Relaxed structures: Pnma TlAgTe(100) on C2/m As2Te3(100)

2 cells of TlAgTe(100) on 2 of As2Te3(100), with [001] along [010]; the film is strained by +2.8% and +2.7% in the plane and −3.7% along its normal. The learned potential PET-MAD placed the film on the substrate, for up to three pairs of terminations. DFT then relaxed up to 6 Å on each side of the interface, with the rest of the substrate held and the rest of the film rigid, and the same atoms of each slab alone.

The interface (24 Ag, 32 As, 72 Te and 24 Tl atoms), relaxed in r2SCAN+rVV10:
152
Lattice="8.0433 0 0 0 10.0225 0 0 0 69.12" pbc="T T F"
Te 2.009 5.13 7.38
Te 6.031 5.13 7.38
As -0.001 6.503 8.579
As 4.021 6.503 8.579
Te 4.013 1.828 8.793
Te 8.034 1.828 8.793
As 2.002 3.485 9.919
As 6.023 3.485 9.919
Te 2.004 8.779 10.227
Te 6.026 8.779 10.227
Te 4.019 5.363 10.944
Te 8.041 5.363 10.944
As 4.012 0.605 11.255
As 8.034 0.605 11.255
Te 2.004 2.265 12.374
Te 6.026 2.265 12.374
As 2.011 7.554 12.55
As 6.032 7.554 12.55
Te 0 8.959 13.757
Te 4.022 8.959 13.757
Te 0 4.615 14.748
Te 4.022 4.615 14.748
As 2.011 6.02 15.955
As 6.032 6.02 15.955
Te 2.011 1.298 16.131
Te 6.032 1.298 16.131
As 0 2.949 17.24
As 4.022 2.949 17.24
Te 0 8.182 17.51
Te 4.022 8.182 17.51
Te 2.011 4.8 18.298
Te 6.032 4.8 18.298
As 2.011 0.011 18.567
As 6.032 0.011 18.567
Te 0 1.662 19.677
Te 4.022 1.662 19.677
As 0 6.962 19.852
As 4.022 6.962 19.852
Te 2.011 8.367 21.059
Te 6.032 8.367 21.059
Te 2.011 4.023 22.051
Te 6.032 4.023 22.051
As 0 5.428 23.258
As 4.022 5.428 23.258
Te 0 0.706 23.434
Te 4.022 0.706 23.434
As 2.011 2.357 24.543
As 6.032 2.357 24.543
Te 2.011 7.59 24.813
Te 6.032 7.59 24.813
Te 0 4.208 25.6
Te 4.022 4.208 25.6
As 0 9.442 25.87
As 4.022 9.442 25.87
Te 2.011 1.07 26.979
Te 6.032 1.07 26.979
As 2.011 6.37 27.155
As 6.032 6.37 27.155
Te 0 7.775 28.362
Te 4.022 7.775 28.362
Te 0 3.431 29.354
Te 4.022 3.431 29.354
As 2.004 4.825 30.594
As 6.033 4.809 30.6
Te 2.011 0.127 30.695
Te 6.027 0.106 30.749
As 4.011 1.771 31.842
As 8.039 1.772 31.846
Te 8.02 7.011 32.075
Te 4.033 6.992 32.166
Te 2.011 3.578 32.912
Te 6.029 3.564 32.929
As 1.997 8.834 33.086
As 6.022 8.859 33.193
Te 0.033 0.482 34.286
Te 3.962 0.46 34.254
As 8.033 5.842 34.433
As 4.028 5.857 34.545
Te 6.065 7.222 35.731
Te 1.985 7.29 35.651
Tl 5.883 1.449 36.868
Tl 0.891 3.908 37.07
Te 4.125 4 38.126
Te 4.106 9.036 38.296
Ag 2.735 6.472 38.417
Ag 2.835 1.529 38.514
Te 0.13 1.419 39.261
Te 0.05 6.417 39.28
Ag 6.683 8.943 39.412
Ag 6.653 3.905 39.488
Tl 4.875 6.473 40.767
Tl 4.855 1.42 40.911
Tl 1.848 8.912 40.938
Tl 1.889 3.994 40.992
Ag 8.031 1.444 42.272
Ag 8.031 6.455 42.272
Te 6.585 3.945 42.487
Te 6.585 8.956 42.487
Te 2.562 1.439 43.462
Te 2.562 6.451 43.462
Ag 4.008 3.949 43.673
Ag 4.008 8.96 43.673
Tl 5.928 1.439 44.989
Tl 5.928 6.45 44.989
Tl 0.815 3.923 45.161
Tl 0.815 8.935 45.161
Ag 2.735 1.412 46.474
Ag 2.735 6.423 46.474
Te 4.183 3.926 46.684
Te 4.183 8.938 46.684
Te 0.161 1.42 47.664
Te 0.161 6.431 47.664
Ag 6.755 3.919 47.878
Ag 6.755 8.931 47.878
Tl 4.832 1.42 49.188
Tl 4.832 6.431 49.188
Tl 1.904 3.948 49.359
Tl 1.904 8.96 49.359
Ag 8.031 1.444 50.673
Ag 8.031 6.455 50.673
Te 6.585 3.945 50.889
Te 6.585 8.956 50.889
Te 2.562 1.439 51.863
Te 2.562 6.451 51.863
Ag 4.008 3.949 52.074
Ag 4.008 8.96 52.074
Tl 5.928 1.439 53.39
Tl 5.928 6.45 53.39
Tl 0.815 3.923 53.563
Tl 0.815 8.935 53.563
Ag 2.735 1.412 54.875
Ag 2.735 6.423 54.875
Te 4.183 3.926 55.086
Te 4.183 8.938 55.086
Te 0.161 1.42 56.065
Te 0.161 6.431 56.065
Ag 6.755 3.919 56.279
Ag 6.755 8.931 56.279
Tl 4.862 1.414 57.637
Tl 1.828 3.925 57.623
Tl 4.862 6.425 57.637
Tl 1.828 8.936 57.623
Ag 8.02 1.414 59.103
Ag 8.02 6.425 59.103
Te 6.565 3.92 59.322
Te 6.565 8.932 59.322
Ag 3.856 3.934 60.025
Ag 3.856 8.946 60.025
Te 2.527 1.429 60.358
Te 2.527 6.44 60.358
Tl 0.714 3.938 61.711
Tl 0.714 8.949 61.711

The strained slab of Pnma TlAgTe(100) alone (24 Ag, 24 Te and 24 Tl atoms), relaxed in r2SCAN+rVV10:
72
Lattice="8.0433 0 0 0 10.0225 0 0 0 38.4" pbc="T T F"
Tl 6.009 1.438 6.764
Tl 5.995 6.445 6.763
Te 4.175 3.939 8.115
Te 4.172 8.951 8.113
Ag 2.845 1.431 8.449
Ag 2.845 6.444 8.445
Te 0.144 1.431 9.162
Te 0.143 6.446 9.16
Ag 6.725 3.939 9.373
Ag 6.718 8.947 9.377
Tl 1.839 3.936 10.832
Tl 1.839 8.949 10.832
Tl 4.87 1.436 10.852
Tl 4.87 6.444 10.851
Ag 7.988 1.434 12.198
Ag 7.988 6.446 12.198
Te 6.543 3.935 12.413
Te 6.543 8.946 12.413
Te 2.52 1.43 13.388
Te 2.52 6.441 13.388
Ag 3.965 3.939 13.599
Ag 3.965 8.95 13.599
Tl 5.886 1.429 14.915
Tl 5.886 6.441 14.915
Tl 0.772 3.914 15.087
Tl 0.772 8.925 15.087
Ag 2.693 1.402 16.4
Ag 2.693 6.414 16.4
Te 4.141 3.916 16.61
Te 4.141 8.928 16.61
Te 0.118 1.411 17.59
Te 0.118 6.422 17.59
Ag 6.713 3.91 17.804
Ag 6.713 8.921 17.804
Tl 4.789 1.41 19.114
Tl 4.789 6.421 19.114
Tl 1.861 3.938 19.285
Tl 1.861 8.95 19.285
Ag 7.988 1.434 20.599
Ag 7.988 6.446 20.599
Te 6.543 3.935 20.814
Te 6.543 8.946 20.814
Te 2.52 1.43 21.789
Te 2.52 6.441 21.789
Ag 3.965 3.939 22
Ag 3.965 8.95 22
Tl 5.886 1.429 23.316
Tl 5.886 6.441 23.316
Tl 0.772 3.914 23.488
Tl 0.772 8.925 23.488
Ag 2.693 1.402 24.801
Ag 2.693 6.414 24.801
Te 4.141 3.916 25.011
Te 4.141 8.928 25.011
Te 0.118 1.411 25.991
Te 0.118 6.422 25.991
Ag 6.713 3.91 26.205
Ag 6.713 8.921 26.205
Tl 1.786 3.915 27.548
Tl 1.786 8.927 27.548
Tl 4.82 1.404 27.563
Tl 4.82 6.415 27.563
Ag 7.977 1.404 29.029
Ag 7.977 6.415 29.029
Te 6.522 3.911 29.248
Te 6.522 8.922 29.248
Ag 3.814 3.925 29.951
Ag 3.814 8.936 29.951
Te 2.485 1.419 30.284
Te 2.485 6.43 30.284
Tl 0.672 3.928 31.637
Tl 0.672 8.939 31.637

The interface (24 Ag, 32 As, 72 Te and 24 Tl atoms), relaxed in r2SCAN+rVV10:
152
Lattice="8.0433 0 0 0 10.0225 0 0 0 69.12" pbc="T T F"
Te 2.009 5.13 7.412
Te 6.031 5.13 7.412
As -0.001 6.503 8.612
As 4.021 6.503 8.612
Te 4.013 1.828 8.826
Te 8.034 1.828 8.826
As 2.002 3.485 9.952
As 6.023 3.485 9.952
Te 2.004 8.779 10.259
Te 6.026 8.779 10.259
Te 4.019 5.363 10.976
Te 8.041 5.363 10.976
As 4.012 0.605 11.287
As 8.034 0.605 11.287
Te 2.004 2.265 12.407
Te 6.026 2.265 12.407
As 2.011 7.554 12.582
As 6.032 7.554 12.582
Te 0 8.959 13.789
Te 4.022 8.959 13.789
Te 0 4.615 14.781
Te 4.022 4.615 14.781
As 2.011 6.02 15.988
As 6.032 6.02 15.988
Te 2.011 1.298 16.164
Te 6.032 1.298 16.164
As 0 2.949 17.273
As 4.022 2.949 17.273
Te 0 8.182 17.543
Te 4.022 8.182 17.543
Te 2.011 4.8 18.33
Te 6.032 4.8 18.33
As 2.011 0.011 18.6
As 6.032 0.011 18.6
Te 0 1.662 19.709
Te 4.022 1.662 19.709
As 0 6.962 19.885
As 4.022 6.962 19.885
Te 2.011 8.367 21.092
Te 6.032 8.367 21.092
Te 2.011 4.023 22.084
Te 6.032 4.023 22.084
As 0 5.428 23.291
As 4.022 5.428 23.291
Te 0 0.706 23.467
Te 4.022 0.706 23.467
As 2.011 2.357 24.576
As 6.032 2.357 24.576
Te 2.011 7.59 24.845
Te 6.032 7.59 24.845
Te 0 4.208 25.633
Te 4.022 4.208 25.633
As 0 9.442 25.903
As 4.022 9.442 25.903
Te 2.011 1.07 27.012
Te 6.032 1.07 27.012
As 2.011 6.37 27.188
As 6.032 6.37 27.188
Te 0 7.775 28.395
Te 4.022 7.775 28.395
Te 0 3.431 29.386
Te 4.022 3.431 29.386
As 2.006 4.833 30.615
As 6.034 4.828 30.618
Te 2 0.097 30.806
Te 6.049 0.122 30.769
As 0.001 1.764 31.933
As 4.017 1.766 31.858
Te 4.009 7.05 32.11
Te 0.019 7.016 32.169
Te 2.023 3.592 32.937
Te 6.029 3.596 32.944
As 6.042 8.86 33.192
As 1.997 8.85 33.262
Te 4.026 0.523 34.32
Te 8.036 0.491 34.363
As 4.005 5.791 34.425
As 0.045 5.705 34.458
Te 6.07 7.111 35.639
Te 2.009 7.122 35.743
Tl 4.604 4.005 37.23
Tl 4.32 9.25 37.456
Te 7.879 4.034 38.222
Te 7.847 9.096 38.378
Ag 6.554 6.514 38.557
Ag 6.576 1.578 38.664
Te 3.83 1.645 39.489
Te 3.843 6.553 39.473
Ag 2.278 4.115 39.634
Ag 2.234 9.072 39.773
Tl 0.566 6.54 40.918
Tl 0.584 1.613 40.987
Tl 5.711 4.106 41.124
Tl 5.704 9.062 41.166
Ag 3.791 1.566 42.45
Ag 3.791 6.577 42.45
Te 2.345 4.076 42.666
Te 2.345 9.088 42.666
Te 6.365 1.571 43.64
Te 6.365 6.582 43.64
Ag 7.811 4.072 43.851
Ag 7.811 9.084 43.851
Tl 1.688 1.571 45.167
Tl 1.688 6.582 45.167
Tl 4.618 4.098 45.34
Tl 4.618 9.109 45.34
Ag 6.539 1.598 46.653
Ag 6.539 6.609 46.653
Te 7.986 4.095 46.863
Te 7.986 9.106 46.863
Te 3.964 1.59 47.842
Te 3.964 6.601 47.842
Ag 2.515 4.102 48.056
Ag 2.515 9.113 48.056
Tl 0.592 1.59 49.367
Tl 0.592 6.601 49.367
Tl 5.707 4.073 49.537
Tl 5.707 9.084 49.537
Ag 3.791 1.566 50.852
Ag 3.791 6.577 50.852
Te 2.345 4.076 51.067
Te 2.345 9.088 51.067
Te 6.365 1.571 52.041
Te 6.365 6.582 52.041
Ag 7.811 4.072 52.252
Ag 7.811 9.084 52.252
Tl 1.688 1.571 53.569
Tl 1.688 6.582 53.569
Tl 4.618 4.098 53.741
Tl 4.618 9.109 53.741
Ag 6.539 1.598 55.054
Ag 6.539 6.609 55.054
Te 7.986 4.095 55.264
Te 7.986 9.106 55.264
Te 3.964 1.59 56.243
Te 3.964 6.601 56.243
Ag 2.515 4.102 56.457
Ag 2.515 9.113 56.457
Tl 0.605 1.596 57.737
Tl 0.605 6.608 57.737
Tl 5.64 4.098 57.868
Tl 5.64 9.109 57.868
Ag 3.957 1.59 59.24
Ag 3.957 6.601 59.24
Te 2.433 4.093 59.528
Te 2.433 9.105 59.528
Ag 7.68 4.098 60.124
Ag 7.68 9.109 60.124
Te 6.475 1.593 60.54
Te 6.475 6.604 60.54
Tl 1.645 1.592 61.688
Tl 1.645 6.603 61.688

The strained slab of Pnma TlAgTe(100) alone (24 Ag, 24 Te and 24 Tl atoms), relaxed in r2SCAN+rVV10:
72
Lattice="8.0433 0 0 0 10.0225 0 0 0 38.4" pbc="T T F"
Tl 4.636 4.074 7.008
Tl 4.636 9.084 7.014
Te 7.792 4.076 8.149
Te 7.794 9.088 8.146
Ag 6.544 1.57 8.514
Ag 6.544 6.584 8.513
Te 3.776 1.569 9.129
Te 3.776 6.58 9.13
Ag 2.283 4.074 9.417
Ag 2.283 9.085 9.418
Tl 0.58 1.568 10.761
Tl 0.579 6.579 10.761
Tl 5.635 4.072 10.917
Tl 5.637 9.084 10.916
Ag 3.739 1.564 12.194
Ag 3.739 6.575 12.194
Te 2.294 4.074 12.409
Te 2.294 9.085 12.409
Te 6.314 1.568 13.383
Te 6.314 6.58 13.383
Ag 7.759 4.07 13.594
Ag 7.759 9.081 13.594
Tl 1.636 1.569 14.911
Tl 1.636 6.58 14.911
Tl 4.566 4.096 15.083
Tl 4.566 9.107 15.083
Ag 6.487 1.596 16.396
Ag 6.487 6.607 16.396
Te 7.935 4.093 16.606
Te 7.935 9.104 16.606
Te 3.912 1.587 17.585
Te 3.912 6.599 17.585
Ag 2.463 4.1 17.799
Ag 2.463 9.111 17.799
Tl 0.54 1.588 19.11
Tl 0.54 6.599 19.11
Tl 5.655 4.071 19.28
Tl 5.655 9.082 19.28
Ag 3.739 1.564 20.595
Ag 3.739 6.575 20.595
Te 2.294 4.074 20.81
Te 2.294 9.085 20.81
Te 6.314 1.568 21.785
Te 6.314 6.58 21.785
Ag 7.759 4.07 21.995
Ag 7.759 9.081 21.995
Tl 1.636 1.569 23.312
Tl 1.636 6.58 23.312
Tl 4.566 4.096 23.484
Tl 4.566 9.107 23.484
Ag 6.487 1.596 24.797
Ag 6.487 6.607 24.797
Te 7.935 4.093 25.007
Te 7.935 9.104 25.007
Te 3.912 1.587 25.986
Te 3.912 6.599 25.986
Ag 2.463 4.1 26.2
Ag 2.463 9.111 26.2
Tl 0.553 1.594 27.48
Tl 0.553 6.605 27.48
Tl 5.588 4.095 27.611
Tl 5.588 9.107 27.611
Ag 3.905 1.587 28.983
Ag 3.905 6.599 28.983
Te 2.381 4.091 29.271
Te 2.381 9.102 29.271
Ag 7.628 4.095 29.868
Ag 7.628 9.107 29.868
Te 6.423 1.591 30.283
Te 6.423 6.602 30.283
Tl 1.594 1.59 31.431
Tl 1.594 6.601 31.431
